Relaxed point defects in GeSb2S4 (R-3m)

Each is one defect in a periodic cell, named by the atoms that it adds and removes. Nearby atoms may have rearranged, and its site needn't be the most stable one. Unless it was free, the lattice is the bulk crystal's, which may come from another functional.

One S vacancy (Ge7S27Sb14, charge +2), loosely relaxed in r2SCAN+rVV10:
48
Lattice="-9.6655 -3.3482 0 -7.7324 6.6964 0 -1.9331 -1.1161 -12.4063" pbc="T T T"
Ge -19.281 2.235 -12.268
Ge -7.848 2.372 -12.311
S -3.738 0.013 -11.018
S -9.726 3.377 -11.048
S -9.689 -3.445 -10.947
S -7.8 -0.024 -10.663
S -11.442 -0.301 -10.595
S -15.912 0.027 -10.544
S -13.252 3.657 -10.536
Sb -7.734 -2.198 -9.058
Sb -9.616 1.045 -9.083
Sb -13.538 1.119 -9.071
Sb -11.55 -2.195 -8.998
Sb -5.802 1.118 -9.038
Sb -11.746 4.431 -8.756
Sb -7.671 4.37 -8.766
S -13.466 -1.037 -7.652
S -9.689 -1.05 -7.603
S -15.395 2.067 -7.576
S -11.83 2.216 -7.559
S -5.948 -1.193 -7.504
S -7.596 2.098 -7.546
S -9.648 -3.379 -5.043
S -9.671 3.551 -4.961
S -3.892 0.122 -4.893
S -5.912 3.299 -4.917
S -7.611 -0.074 -4.795
S -11.57 -0.043 -4.784
S -13.545 3.336 -4.792
Sb -7.749 4.532 -3.664
Sb -11.6 -2.219 -3.521
Sb -5.836 1.16 -3.521
Sb -7.662 -2.241 -3.445
Sb -11.589 4.485 -3.437
Sb -13.46 1.11 -3.323
Sb -9.686 1.156 -3.253
S -11.61 2.211 -1.783
S -5.916 -1.207 -1.579
S -3.651 2.194 -1.563
S -9.721 -0.916 -1.545
S -7.875 2.252 -1.489
S -9.78 5.475 -1.462
S -15.243 2.212 -1.407
Ge -11.607 -0.139 -0.167
Ge -7.747 -0.024 -0.059
Ge -3.64 0.011 -0.054
Ge -9.578 3.44 -0.116
Ge -13.671 3.469 -0.105

One S vacancy (Ge7S27Sb14, charge -2), loosely relaxed in r2SCAN+rVV10:
48
Lattice="-9.6655 -3.3482 0 -7.7324 6.6964 0 -1.9331 -1.1161 -12.4063" pbc="T T T"
Ge -9.723 -1.238 -12.397
Ge -5.737 -1.004 -12.352
Ge -15.297 2.167 -12.369
Ge -13.542 -1.078 -12.307
Ge -7.602 2.146 -12.321
Ge -11.695 2.174 -12.343
S -11.684 -0.031 -11.072
S -9.709 -3.237 -10.997
S -15.378 -0.051 -11.016
S -3.906 -0.03 -11.04
S -13.596 3.231 -11.007
S -7.595 -0.004 -10.936
S -9.082 3.887 -9.91
Sb -11.37 -2.427 -9.144
Sb -9.487 1.272 -9.077
Sb -7.639 -2.343 -8.963
Sb -13.554 1.018 -8.907
Sb -5.848 1.08 -8.89
Sb -11.452 4.405 -8.901
S -9.66 -1.196 -7.782
Sb -8.941 5.073 -7.721
S -13.598 -1.141 -7.565
S -11.483 2.101 -7.637
S -15.305 2.257 -7.591
S -5.915 -1.133 -7.55
S -7.742 1.926 -7.485
S -11.649 -0.036 -5.085
S -3.721 -0.154 -5.03
S -9.824 -3.218 -4.918
S -9.76 3.206 -4.863
S -13.39 3.328 -4.886
S -5.665 3.478 -4.853
S -7.854 0.04 -4.78
Sb -11.69 -2.277 -3.651
Sb -13.469 1.134 -3.613
Sb -9.714 1.097 -3.536
Sb -11.54 4.473 -3.452
Sb -7.735 -2.217 -3.295
Sb -5.915 1.152 -3.264
Sb -7.694 4.54 -3.318
S -7.746 2.243 -1.856
S -15.528 2.198 -1.755
S -5.919 -1.106 -1.736
S -9.573 5.614 -1.714
S -9.528 -1.328 -1.555
S -4.174 2.252 -1.463
S -11.452 2.42 -1.377
Ge -9.658 -3.345 -0.167

One S vacancy (Ge7S27Sb14, charge -1, atomic moments summing to 0.7 μB), loosely relaxed in r2SCAN+rVV10:
48
Lattice="-9.6655 -3.3482 0 -7.7324 6.6964 0 -1.9331 -1.1161 -12.4063" pbc="T T T"
Ge -13.534 -1.01 -12.27
Ge -5.756 -0.939 -12.34
Ge -15.347 2.175 -12.346
Ge -11.737 2.224 -12.347
Ge -7.58 2.158 -12.316
S -9.697 -3.23 -11.041
S -15.397 -0.016 -11.01
S -11.673 -0.038 -11.001
S -3.873 -0.028 -11.004
S -13.627 3.217 -11.009
S -7.593 -0.009 -10.941
S -9.111 3.918 -9.936
Sb -11.464 -2.359 -9.198
Sb -9.522 1.298 -9.06
Sb -7.672 -2.342 -8.974
Sb -11.497 4.446 -8.97
Sb -13.55 1.046 -8.945
Sb -5.876 1.071 -8.905
S -9.725 -1.157 -7.824
Sb -9 5.122 -7.752
S -11.502 2.122 -7.657
S -13.508 -1.19 -7.64
S -5.952 -1.123 -7.581
S -15.298 2.267 -7.6
S -7.745 1.957 -7.473
S -11.627 -0.063 -5.078
S -3.674 -0.244 -5.049
S -9.774 -3.217 -4.885
S -13.395 3.298 -4.896
S -5.646 3.453 -4.866
S -7.816 0.027 -4.758
S -9.746 3.18 -4.828
Sb -11.682 -2.318 -3.648
Sb -13.459 1.115 -3.618
Sb -9.699 1.059 -3.498
Sb -11.539 4.437 -3.469
Sb -7.726 -2.224 -3.272
Sb -5.891 1.148 -3.275
Sb -7.676 4.525 -3.313
S -7.696 2.23 -1.853
S -5.908 -1.097 -1.676
S -15.531 2.19 -1.735
S -9.579 5.562 -1.703
S -9.546 -1.331 -1.545
S -4.127 2.253 -1.414
S -11.432 2.351 -1.342
Ge -17.371 3.349 -0.142
Ge -7.763 -0.139 -0.031

One Sb vacancy (Ge7S28Sb13, charge -3), relaxed in r2SCAN+rVV10:
48
Lattice="-9.6655 -3.3482 0 -7.7324 6.6964 0 -1.9331 -1.1161 -12.4063" pbc="T T T"
Ge -5.772 -1.113 -12.385
Ge -1.943 -1.11 -12.374
Ge -13.657 -1.325 -12.345
Ge -9.606 -1.092 -12.273
Ge -15.338 2.295 -12.332
Ge -7.76 2.358 -12.244
S -15.51 -0.072 -11.053
S -7.739 -0.016 -10.982
S -9.691 -3.298 -10.92
S -3.959 -0.045 -10.935
S -13.631 3.286 -10.864
S -9.488 3.376 -10.872
S -11.44 0.055 -10.848
Sb -11.556 -2.394 -9
Sb -7.587 -2.215 -9.027
Sb -13.501 1.137 -8.974
Sb -9.837 1.094 -9.02
Sb -7.797 4.437 -8.958
Sb -5.802 1.064 -8.912
S -9.775 -1.16 -7.651
S -5.845 -1.084 -7.66
S -11.671 2.116 -7.673
S -13.567 -1.251 -7.577
S -15.279 2.313 -7.578
S -9.563 5.549 -7.635
S -7.726 2.337 -7.543
S -9.568 -3.341 -4.8
S -11.7 -0.039 -4.808
S -4.027 0.008 -4.821
S -7.702 0.208 -4.813
S -13.46 3.297 -4.799
S -9.745 3.393 -4.821
S -5.71 3.427 -4.834
Sb -13.509 1.112 -3.472
Sb -5.817 1.087 -3.425
Sb -11.598 -2.185 -3.31
Sb -7.789 -2.246 -3.257
Sb -9.626 1.247 -3.342
Sb -11.632 4.463 -3.347
Sb -7.725 4.561 -3.346
S -9.704 -1.181 -1.668
S -5.816 -1.093 -1.571
S -15.59 2.318 -1.646
S -7.924 2.255 -1.598
S -9.616 5.575 -1.569
S -3.674 2.143 -1.519
S -11.527 2.339 -1.506
Ge -9.666 3.27 -0.099

One Ge vacancy (Ge6S28Sb14, charge -2), loosely relaxed in r2SCAN+rVV10:
48
Lattice="-9.6655 -3.3482 0 -7.7324 6.6964 0 -1.9331 -1.1161 -12.4063" pbc="T T T"
Ge -13.54 -1.14 -12.402
Ge -5.764 -1.105 -12.399
Ge -11.603 2.269 -12.401
S -9.568 -3.301 -10.855
S -15.454 -0.003 -10.908
S -11.607 -0.013 -10.911
S -7.721 0.002 -10.857
S -3.969 0.023 -10.867
S -13.502 3.346 -10.893
S -9.665 3.263 -10.854
Sb -7.823 -2.314 -9.128
Sb -11.557 -2.239 -9.092
Sb -5.722 1.027 -9.118
Sb -13.526 1.098 -9.075
Sb -9.657 1.193 -9.134
Sb -7.762 4.406 -9.091
Sb -11.62 4.474 -9.079
S -9.7 -1.262 -7.654
S -13.461 -1.128 -7.65
S -15.502 2.149 -7.658
S -9.654 5.56 -7.675
S -5.69 -1.094 -7.633
S -11.644 2.241 -7.635
S -7.854 2.263 -7.637
S -11.468 -0.029 -4.777
S -7.686 -0.003 -4.774
S -3.825 0.082 -4.753
S -13.639 3.327 -4.777
S -5.87 3.366 -4.76
S -9.625 3.493 -4.763
S -9.671 -3.331 -4.739
Sb -11.568 -2.176 -3.322
Sb -7.714 -2.245 -3.33
Sb -9.671 1.038 -3.279
Sb -5.806 1.134 -3.336
Sb -13.606 1.206 -3.294
Sb -11.51 4.544 -3.283
Sb -7.775 4.469 -3.326
S -9.664 -1.034 -1.558
S -11.615 2.237 -1.552
S -9.764 5.539 -1.552
S -5.815 -1.112 -1.523
S -15.355 2.214 -1.546
S -7.714 2.244 -1.502
S -3.87 2.236 -1.506
Ge -7.738 -0.036 -0.007
Ge -13.561 3.33 -0.023
Ge -5.804 3.358 -0.005

One interstitial S atom (Ge7S29Sb14, charge -2), loosely relaxed in r2SCAN+rVV10:
50
Lattice="-9.6655 -3.3482 0 -7.7324 6.6964 0 -1.9331 -1.1161 -12.4063" pbc="T T T"
Ge -7.713 2.345 -12.367
Ge -9.603 -1.086 -12.318
Ge -15.487 2.268 -12.319
S -4.325 -0.343 -11.46
S -13.598 3.337 -11.212
S -7.693 -0.013 -11.147
S -15.557 0.087 -10.999
S -9.341 -3.222 -10.883
S -11.366 0.022 -10.843
S -9.553 3.245 -10.799
S -12.261 -2.865 -9.432
Sb -7.712 -2.24 -9.197
Sb -9.742 1.131 -9.236
Sb -7.688 4.362 -9.053
Sb -13.432 1.204 -9.033
Sb -11.35 4.923 -9.013
Sb -5.404 1.289 -8.904
S -11.566 2.157 -7.731
S -7.435 2.285 -7.705
S -15.35 2.353 -7.742
S -9.452 -1.232 -7.646
S -5.468 -0.822 -7.564
S -13.658 -0.64 -7.401
S -9.52 4.864 -7.22
Sb -11.527 -2.556 -7.088
S -13.56 3.456 -4.979
S -9.873 -3.366 -4.888
S -7.576 0.115 -4.87
S -3.913 -0.177 -4.773
S -9.864 3.095 -4.752
S -11.58 -0.127 -4.75
S -5.674 3.306 -4.736
Sb -7.74 -2.251 -3.513
Sb -11.716 4.32 -3.5
Sb -13.596 1.041 -3.353
Sb -5.845 1.004 -3.351
Sb -11.592 -2.312 -3.348
Sb -9.705 1.066 -3.289
Sb -7.717 4.402 -3.3
S -6.126 -1.265 -1.829
S -15.594 2.195 -1.798
S -7.748 2.231 -1.655
S -3.798 2.466 -1.578
S -9.529 5.427 -1.647
S -9.807 -1.309 -1.535
S -11.385 2.061 -1.484
Ge -4.09 -0.181 -0.242
Ge -0.352 -0.012 -0.151
Ge -11.682 -0.123 -0.135
Ge -9.659 3.165 -0.054

One interstitial Sb atom (Ge7S28Sb15, charge +5), loosely relaxed in r2SCAN+rVV10:
50
Lattice="-9.6655 -3.3482 0 -7.7324 6.6964 0 -1.9331 -1.1161 -12.4063" pbc="T T T"
Ge -11.537 -4.382 -12.361
Ge -13.547 -1.037 -12.388
S -13.49 3.373 -11.005
S -9.714 -3.363 -10.865
S -7.669 -0.1 -10.884
S -11.631 -0.046 -10.923
S -3.817 -0.036 -10.881
S -15.46 -0.089 -10.826
S -9.498 3.403 -10.804
Sb -11.492 4.527 -9.291
Sb -7.797 -2.241 -9.21
Sb -13.441 1.003 -9.206
Sb -9.514 0.957 -9.215
Sb -5.742 1.246 -9.161
Sb -11.581 -2.269 -9.054
Sb -7.861 4.389 -9.085
S -11.375 2.027 -7.796
S -7.757 2.113 -7.756
S -13.573 -1.068 -7.687
S -9.57 -1.144 -7.707
S -9.707 5.523 -7.679
S -5.76 -1.179 -7.647
S -15.337 2.233 -7.487
Sb -13.344 3.281 -6.615
S -11.659 0.052 -4.852
S -3.81 -0.022 -4.796
S -5.802 3.323 -4.756
S -9.604 3.424 -4.842
S -9.627 -3.222 -4.732
S -7.858 -0.043 -4.712
S -13.825 3.574 -4.314
Sb -9.768 1.205 -3.486
Sb -11.665 -2.177 -3.437
Sb -7.7 4.49 -3.403
Sb -5.881 1.095 -3.348
Sb -11.413 4.629 -3.274
Sb -13.603 0.964 -3.23
Sb -8.049 -2.073 -3.124
S -9.696 5.588 -1.558
S -5.783 -1.104 -1.454
S -7.679 2.215 -1.541
S -3.917 2.284 -1.546
S -9.772 -1.037 -1.437
S -15.484 2.203 -1.446
S -11.628 2.231 -1.387
Ge -5.854 3.365 -0.157
Ge -7.692 0.041 -0.07
Ge -9.795 3.299 -0.094
Ge -13.538 3.386 -0.056
Ge -3.877 -0.111 -0.011

One interstitial Sb atom (Ge7S28Sb15, charge +3), loosely relaxed in r2SCAN+rVV10:
50
Lattice="-9.6655 -3.3482 0 -7.7324 6.6964 0 -1.9331 -1.1161 -12.4063" pbc="T T T"
Ge -11.516 2.138 -12.397
Ge -9.619 -1.061 -12.328
Ge -15.512 2.247 -12.339
S -9.611 -3.34 -10.863
S -11.606 -0.01 -10.905
S -7.783 -0.006 -10.932
S -3.881 0.008 -10.948
S -13.614 3.319 -10.939
S -9.617 3.331 -10.949
S -15.417 0.016 -10.829
Sb -11.619 4.468 -9.52
Sb -7.806 -2.311 -9.111
Sb -11.6 -2.151 -9.084
Sb -13.595 1.086 -9.086
Sb -5.767 1.137 -9.071
Sb -7.706 4.386 -9.073
Sb -9.634 1.097 -8.997
S -5.723 -1.175 -7.761
S -9.72 5.559 -7.775
S -15.494 2.201 -7.656
S -11.589 2.251 -7.676
S -13.561 -1.144 -7.648
S -9.71 -1.144 -7.632
S -7.724 2.184 -7.615
Sb -11.596 4.469 -6.205
S -9.634 -3.313 -4.758
S -11.565 0.032 -4.764
S -7.739 0.053 -4.795
S -5.753 3.378 -4.779
S -3.872 -0.015 -4.737
S -13.471 3.376 -4.636
S -9.737 3.411 -4.647
Sb -5.831 1.14 -3.414
Sb -11.528 -2.198 -3.328
Sb -7.759 -2.151 -3.335
Sb -13.53 1.038 -3.327
Sb -9.695 1.094 -3.338
Sb -7.656 4.548 -3.303
Sb -11.582 4.46 -2.896
S -9.711 -1.128 -1.583
S -5.848 -1.096 -1.466
S -15.514 2.227 -1.548
S -11.584 2.226 -1.465
S -7.675 2.241 -1.482
S -3.856 2.248 -1.508
S -9.578 5.612 -1.476
Ge -17.354 3.332 -0.08
Ge -5.838 3.294 -0.089
Ge -11.599 0.004 0
Ge -3.947 0.098 -0.013

One interstitial Ge atom (Ge8S28Sb14, charge +4), loosely relaxed in r2SCAN+rVV10:
50
Lattice="-9.6655 -3.3482 0 -7.7324 6.6964 0 -1.9331 -1.1161 -12.4063" pbc="T T T"
Ge -5.841 -1.003 -12.389
Ge -9.575 -1.099 -12.267
Ge -15.482 2.276 -12.317
S -11.57 -0.085 -10.908
S -7.789 -0.018 -10.919
S -3.953 0.047 -10.948
S -13.644 3.299 -10.908
S -9.606 3.331 -10.912
S -9.546 -3.319 -10.845
S -15.369 0.002 -10.741
Sb -11.61 4.432 -9.4
Sb -7.8 -2.33 -9.069
Sb -7.735 4.359 -9.073
Sb -11.644 -2.194 -9.027
Sb -13.642 1.088 -9.04
Sb -9.661 1.112 -9.038
Sb -5.759 1.067 -9.025
S -5.623 -1.234 -7.651
S -9.763 -1.121 -7.657
S -9.748 5.422 -7.682
S -13.587 -1.19 -7.606
S -15.533 2.151 -7.628
S -7.761 2.201 -7.64
S -11.506 2.437 -7.641
Ge -11.6 4.474 -6.205
S -9.598 -3.264 -4.786
S -3.953 -0.202 -4.774
S -7.701 0.035 -4.771
S -11.537 0.077 -4.803
S -5.699 3.348 -4.755
S -9.84 3.469 -4.761
S -13.443 3.515 -4.728
Sb -11.482 -2.201 -3.372
Sb -13.483 1.079 -3.383
Sb -5.804 1.123 -3.373
Sb -9.701 1.165 -3.386
Sb -7.728 -2.124 -3.337
Sb -7.663 4.564 -3.346
Sb -11.586 4.5 -3.013
S -9.758 -1.115 -1.673
S -15.578 2.208 -1.567
S -5.86 -1.1 -1.501
S -11.514 2.186 -1.467
S -7.667 2.254 -1.497
S -3.893 2.327 -1.504
S -9.547 5.632 -1.508
Ge -5.885 3.339 -0.149
Ge -7.717 6.652 -0.102
Ge -11.599 0.004 0.001
Ge -9.624 3.237 -0.016

One interstitial Ge atom (Ge8S28Sb14, charge +2), relaxed in r2SCAN+rVV10:
50
Lattice="-9.6655 -3.3482 0 -7.7324 6.6964 0 -1.9331 -1.1161 -12.4063" pbc="T T T"
Ge -9.603 -1.075 -12.356
Ge -11.524 2.137 -12.393
Ge -15.481 2.246 -12.316
S -11.626 -0.006 -10.882
S -7.767 -0.005 -10.935
S -3.897 0.027 -10.942
S -13.647 3.312 -10.936
S -9.584 3.298 -10.945
S -9.585 -3.328 -10.834
S -15.417 0.016 -10.804
Sb -11.615 4.475 -9.437
Sb -7.797 -2.317 -9.111
Sb -11.606 -2.18 -9.089
Sb -13.572 1.098 -9.086
Sb -5.764 1.103 -9.073
Sb -7.734 4.391 -9.069
Sb -9.651 1.114 -9
S -5.661 -1.206 -7.754
S -9.778 5.529 -7.766
S -13.563 -1.146 -7.659
S -15.51 2.198 -7.66
S -11.574 2.311 -7.686
S -9.732 -1.157 -7.636
S -7.734 2.184 -7.612
Ge -11.6 4.472 -6.205
S -9.622 -3.314 -4.755
S -11.564 0.035 -4.756
S -7.73 0.053 -4.795
S -5.732 3.389 -4.779
S -3.884 -0.078 -4.726
S -9.801 3.443 -4.657
S -13.416 3.405 -4.646
Sb -5.812 1.126 -3.41
Sb -11.548 -2.207 -3.327
Sb -7.732 -2.156 -3.34
Sb -13.524 1.064 -3.323
Sb -9.701 1.129 -3.337
Sb -7.666 4.55 -3.303
Sb -11.582 4.457 -2.977
S -9.708 -1.13 -1.609
S -15.538 2.214 -1.576
S -5.882 -1.064 -1.47
S -11.57 2.207 -1.472
S -7.691 2.239 -1.478
S -3.837 2.244 -1.529
S -9.543 5.621 -1.478
Ge -17.381 3.333 -0.1
Ge -5.852 3.309 -0.059
Ge -11.599 0.005 -0.003
Ge -3.938 0.102 -0.013

One interstitial Ge atom (Ge8S28Sb14, charge +3, atomic moments summing to 0.7 μB), relaxed in r2SCAN+rVV10:
50
Lattice="-9.6655 -3.3482 0 -7.7324 6.6964 0 -1.9331 -1.1161 -12.4063" pbc="T T T"
Ge -5.854 -1.003 -12.402
Ge -9.592 -1.095 -12.308
Ge -15.486 2.257 -12.32
S -11.597 -0.048 -10.898
S -7.777 -0.021 -10.927
S -3.926 0.038 -10.946
S -13.648 3.308 -10.923
S -9.592 3.317 -10.932
S -9.569 -3.316 -10.846
S -15.389 0.012 -10.763
Sb -11.611 4.45 -9.435
Sb -7.794 -2.32 -9.098
Sb -11.628 -2.184 -9.051
Sb -13.602 1.093 -9.071
Sb -5.76 1.082 -9.052
Sb -7.744 4.372 -9.081
Sb -9.656 1.116 -9.027
S -5.646 -1.23 -7.714
S -15.518 2.164 -7.659
S -11.539 2.377 -7.678
S -9.762 5.477 -7.731
S -13.577 -1.166 -7.633
S -9.748 -1.136 -7.646
S -7.745 2.197 -7.635
Ge -11.599 4.472 -6.205
S -9.612 -3.28 -4.757
S -7.718 0.041 -4.776
S -11.548 0.055 -4.778
S -5.716 3.367 -4.767
S -3.921 -0.141 -4.734
S -13.431 3.457 -4.682
S -9.817 3.467 -4.698
Sb -13.501 1.069 -3.36
Sb -5.807 1.121 -3.383
Sb -9.701 1.154 -3.357
Sb -11.519 -2.206 -3.341
Sb -7.721 -2.138 -3.334
Sb -7.669 4.554 -3.316
Sb -11.585 4.48 -2.977
S -9.737 -1.125 -1.649
S -15.556 2.206 -1.566
S -5.874 -1.085 -1.481
S -11.541 2.196 -1.466
S -7.681 2.257 -1.488
S -3.865 2.286 -1.515
S -9.542 5.625 -1.491
Ge -17.376 3.325 -0.095
Ge -5.867 3.33 -0.108
Ge -11.599 0.005 -0.001
Ge -9.609 3.239 -0.005

S in place of one Sb atom (Ge7S29Sb13, charge +1), loosely relaxed in r2SCAN+rVV10:
49
Lattice="-9.6655 -3.3482 0 -7.7324 6.6964 0 -1.9331 -1.1161 -12.4063" pbc="T T T"
Ge -7.908 2.316 -12.351
Ge -5.899 -1.114 -12.305
S -3.893 0.035 -10.962
S -13.613 3.516 -10.981
S -7.726 -0.047 -10.942
S -9.613 3.355 -10.949
S -9.505 -3.317 -10.807
S -11.518 -0.152 -10.828
S -15.648 -0.018 -10.746
Sb -7.772 -2.324 -9.197
Sb -11.634 -2.183 -9.215
Sb -5.786 1.143 -9.209
Sb -7.675 4.329 -9.095
Sb -9.74 1.05 -8.866
Sb -13.408 1.198 -8.947
S -11.616 4.887 -8.303
S -13.522 -1.078 -7.777
S -9.774 -1.212 -7.679
S -15.395 2.157 -7.687
S -7.675 2.165 -7.618
S -5.55 -1.003 -7.545
S -2.28 -0.948 -7.513
S -11.59 1.891 -7.391
S -13.524 3.449 -4.853
S -9.716 3.377 -4.87
S -9.584 -3.382 -4.82
S -11.598 -0.094 -4.752
S -7.676 0.001 -4.849
S -3.95 0.119 -4.791
S -5.703 3.314 -4.808
Sb -5.8 1.107 -3.46
Sb -11.635 4.417 -3.453
Sb -7.714 -2.273 -3.43
Sb -9.687 1.135 -3.388
Sb -7.729 4.503 -3.424
Sb -11.642 -2.192 -3.295
Sb -13.55 1.039 -3.293
S -3.756 2.296 -1.658
S -9.749 -1.039 -1.57
S -15.547 2.183 -1.592
S -11.529 2.324 -1.593
S -5.784 -1.186 -1.503
S -7.857 2.233 -1.444
S -9.544 5.437 -1.441
Ge -9.65 3.303 -0.155
Ge -11.535 -0.168 -0.064
Ge -7.743 0.041 -0.03
Ge -13.373 3.565 -0.008
Ge -7.775 6.455 -0.046

S in place of one Ge atom (Ge6S29Sb14, charge +2), loosely relaxed in r2SCAN+rVV10:
49
Lattice="-9.6655 -3.3482 0 -7.7324 6.6964 0 -1.9331 -1.1161 -12.4063" pbc="T T T"
Ge -13.408 -1.103 -12.375
S -18.642 2.204 -12.353
Ge -7.672 2.118 -12.211
S -9.714 -3.293 -11.212
S -11.611 -0.008 -11.003
S -3.967 0.109 -10.859
S -13.572 3.291 -10.94
S -15.58 -0.12 -10.839
S -7.726 0.043 -10.844
S -9.64 3.103 -10.689
Sb -5.713 1.09 -9.244
Sb -13.482 1.128 -9.058
Sb -11.653 4.453 -9.056
Sb -9.582 1.161 -9.023
Sb -7.777 4.387 -9.038
Sb -11.573 -2.25 -8.865
Sb -7.815 -2.341 -8.826
S -5.951 -1.273 -7.627
S -13.426 -1.111 -7.635
S -15.439 2.095 -7.582
S -11.673 2.244 -7.646
S -7.851 2.373 -7.611
S -9.847 5.532 -7.606
S -9.678 -1.386 -7.366
S -9.714 -3.314 -4.856
S -13.662 3.341 -4.93
S -9.592 3.551 -4.853
S -7.77 -0.172 -4.755
S -11.744 0.143 -4.803
S -3.81 0.15 -4.773
S -5.857 3.314 -4.843
Sb -13.572 1.21 -3.558
Sb -7.71 -2.283 -3.468
Sb -7.79 4.519 -3.497
Sb -11.632 -2.198 -3.348
Sb -9.598 1.108 -3.258
Sb -5.73 1.151 -3.31
Sb -11.461 4.558 -3.348
S -9.792 5.643 -1.661
S -9.632 -0.876 -1.574
S -7.785 2.219 -1.561
S -11.539 2.313 -1.575
S -5.769 -1.119 -1.538
S -3.957 2.193 -1.539
S -15.642 2.131 -1.146
Ge -7.776 0.097 -0.152
Ge -3.832 0.058 -0.113
Ge -13.268 3.483 -0.071
Ge -9.714 3.288 0.001

Sb in place of one S atom (Ge7S27Sb15, charge -1), relaxed in r2SCAN+rVV10:
49
Lattice="-9.6655 -3.3482 0 -7.7324 6.6964 0 -1.9331 -1.1161 -12.4063" pbc="T T T"
Ge -13.638 -1.252 -12.382
Ge -9.656 -1.205 -12.306
Ge -15.443 2.344 -12.35
S -15.481 -0.104 -10.989
S -3.848 0.032 -10.975
S -9.592 3.312 -11.001
S -9.613 -3.284 -10.94
S -11.416 0.059 -10.905
S -13.74 3.347 -10.886
S -7.819 -0.071 -10.816
Sb -7.733 -2.242 -9.181
Sb -9.71 1.042 -9.182
Sb -13.568 1.087 -9.116
Sb -5.802 1.134 -9.107
Sb -11.597 -2.266 -8.892
Sb -11.599 4.43 -8.82
Sb -7.693 4.396 -8.798
S -5.805 -1.143 -7.658
S -13.557 -1.127 -7.643
S -9.776 -1.043 -7.637
S -15.373 2.113 -7.607
S -11.765 2.165 -7.641
S -7.579 2.171 -7.581
Sb -9.674 5.548 -6.986
S -9.723 3.173 -4.862
S -9.458 -3.227 -4.849
S -11.641 0.006 -4.755
S -7.651 0.032 -4.796
S -4.013 0.16 -4.816
S -13.48 3.357 -4.781
S -5.827 3.398 -4.794
Sb -7.734 -2.182 -3.378
Sb -5.812 1.111 -3.409
Sb -13.515 1.15 -3.367
Sb -7.685 4.491 -3.389
Sb -11.609 -2.193 -3.337
Sb -9.722 1.178 -3.336
Sb -11.622 4.402 -3.341
S -11.604 2.327 -1.69
S -9.677 -1.231 -1.606
S -5.673 -1.112 -1.554
S -15.613 2.148 -1.625
S -3.691 2.194 -1.562
S -7.866 2.387 -1.585
S -9.675 5.657 -1.464
Ge -3.772 -0.022 -0.081
Ge -0.089 0.046 -0.094
Ge -9.498 3.332 0.001
Ge -5.906 3.488 -0.027

Ge in place of one S atom (Ge8S27Sb14, charge -2), loosely relaxed in r2SCAN+rVV10:
49
Lattice="-9.6655 -3.3482 0 -7.7324 6.6964 0 -1.9331 -1.1161 -12.4063" pbc="T T T"
Ge -11.409 2.186 -12.358
Ge -13.651 -1.223 -12.338
Ge -9.66 -1.224 -12.327
Ge -15.471 2.362 -12.312
S -9.597 -3.278 -10.955
S -15.475 -0.091 -11.011
S -3.905 0.055 -10.981
S -9.574 3.289 -10.992
S -11.422 0.052 -10.93
S -13.75 3.344 -10.882
S -7.789 -0.073 -10.807
Sb -7.695 -2.246 -9.176
Sb -9.722 1.019 -9.146
Sb -13.559 1.079 -9.077
Sb -5.832 1.135 -9.099
Sb -11.606 -2.353 -8.807
Sb -11.484 4.48 -8.786
Sb -7.774 4.452 -8.704
S -5.775 -1.133 -7.682
S -13.556 -1.136 -7.626
S -9.791 -1.065 -7.617
S -15.37 2.121 -7.579
S -11.725 2.166 -7.646
S -7.642 2.167 -7.567
Ge -9.679 5.545 -7.026
S -9.493 -3.251 -4.873
S -9.722 3.21 -4.879
S -11.676 0.03 -4.771
S -7.612 -0.001 -4.812
S -3.979 0.173 -4.834
S -13.454 3.347 -4.815
S -5.829 3.399 -4.811
Sb -11.631 -2.202 -3.353
Sb -7.757 -2.182 -3.393
Sb -13.524 1.147 -3.4
Sb -5.804 1.08 -3.4
Sb -11.624 4.401 -3.365
Sb -7.695 4.499 -3.411
Sb -9.724 1.206 -3.341
S -11.575 2.315 -1.736
S -9.636 -1.23 -1.605
S -5.702 -1.114 -1.591
S -15.647 2.154 -1.606
S -3.69 2.187 -1.576
S -7.878 2.379 -1.592
S -9.662 5.685 -1.487
Ge -3.759 0.013 -0.063
Ge -0.077 0.032 -0.141
Ge -5.905 3.491 -0.017

Ge in place of one S atom (Ge8S27Sb14, charge -1, atomic moments summing to 0.6 μB), loosely relaxed in r2SCAN+rVV10:
49
Lattice="-9.6655 -3.3482 0 -7.7324 6.6964 0 -1.9331 -1.1161 -12.4063" pbc="T T T"
Ge -13.724 -1.21 -12.385
Ge -5.615 -1.111 -12.404
Ge -11.38 2.197 -12.347
Ge -15.522 2.333 -12.34
S -9.55 -3.315 -10.98
S -3.967 -0.018 -11.047
S -9.662 3.316 -11.022
S -15.491 -0.081 -10.948
S -13.643 3.437 -10.869
S -7.776 -0.025 -10.755
S -11.426 0.078 -10.844
Sb -7.693 -2.253 -9.231
Sb -9.726 1.015 -9.174
Sb -13.544 1.089 -9.1
Sb -5.855 1.158 -9.109
Sb -11.605 -2.348 -8.726
Sb -11.538 4.478 -8.66
Sb -7.742 4.443 -8.612
S -5.813 -1.127 -7.66
S -13.49 -1.075 -7.605
S -9.794 -1.058 -7.62
S -15.383 2.128 -7.566
S -11.772 2.208 -7.601
S -7.595 2.172 -7.535
Ge -9.65 5.562 -6.947
S -9.788 -3.399 -4.95
S -3.904 0.135 -4.894
S -9.71 3.29 -4.862
S -5.904 3.333 -4.862
S -11.565 0.039 -4.791
S -7.615 0.002 -4.806
S -13.402 3.423 -4.812
Sb -11.597 -2.243 -3.45
Sb -5.807 1.163 -3.466
Sb -7.734 4.453 -3.476
Sb -7.693 -2.179 -3.358
Sb -11.616 4.424 -3.401
Sb -13.439 1.134 -3.332
Sb -9.683 1.147 -3.326
S -11.634 2.238 -1.799
S -5.944 -1.212 -1.667
S -9.58 -1.186 -1.593
S -15.517 2.192 -1.567
S -3.766 2.328 -1.567
S -7.778 2.319 -1.542
S -9.611 5.692 -1.481
Ge -5.898 3.486 -0.052
Ge -7.778 6.673 -0.139
Ge -7.778 -0.154 -0.024
